Computed properties of Sn5S7 (P-3m1)

Sn5S7 was derived from Sn5Te7 (P-3m1; itself a constructed crystal) by replacing Te by S.

VASP relaxed the cell in r2SCAN+rVV10, with PBE PAW potentials (S, Sn_d), a 450 eV cutoff, Gaussian smearing of 0.1 eV. A copy was also relaxed with rev-vdW-DF2 (VASP).

Computing times, on virtual CPUs of a shared Intel Xeon server
Method | k-points | One run
r2SCAN+rVV10 (VASP) | 9×9×2 | 3.6 min on 6 CPUs
rev-vdW-DF2 (VASP) | 9×9×2 | 97 s on 6 CPUs
mBEEF (VASP) | 9×9×2 | 4 min on 2 CPUs
r2SCAN (VASP) | 9×9×2 | 18 min on 1 CPU
One run is the wall time to compute the 12-atom cell from scratch, at fixed geometry with those k-points, plus any analysis of its bands, orbitals and charges, which differs between methods.

The formation energy's elemental references include the S8 molecule. The density of states is a broadened average over interpolated bands, and can be 20% or more from the value at the Fermi level itself.

{"space_group": "P-3m1 (No. 164)", "abc_angstrom": [3.872, 3.872, 21.466], "angles": [90, 90, 120], "sites": [["Sn", "1a", 0, 0, 0], ["Sn", "2d", 0.3333, 0.6667, 0.1631], ["Sn", "2d", 0.3333, 0.6667, 0.4206], ["S", "1b", 0, 0, 0.5], ["S", "2c", 0, 0, 0.2266], ["S", "2d", 0.6667, 0.3333, 0.358], ["S", "2d", 0.6667, 0.3333, 0.0749]]}

Property | r2SCAN+rVV10 | rev-vdW-DF2
Formation energy (eV/atom) | −0.484 | −0.502
Volume per atom (Å³) | 23.22 | 23.41
Density of states within 0.4 eV of E_F (states/eV per atom) | 0.35 | 0.42

It has no band gap in r2SCAN+rVV10, and the states at the Fermi level are mainly S p and Sn s.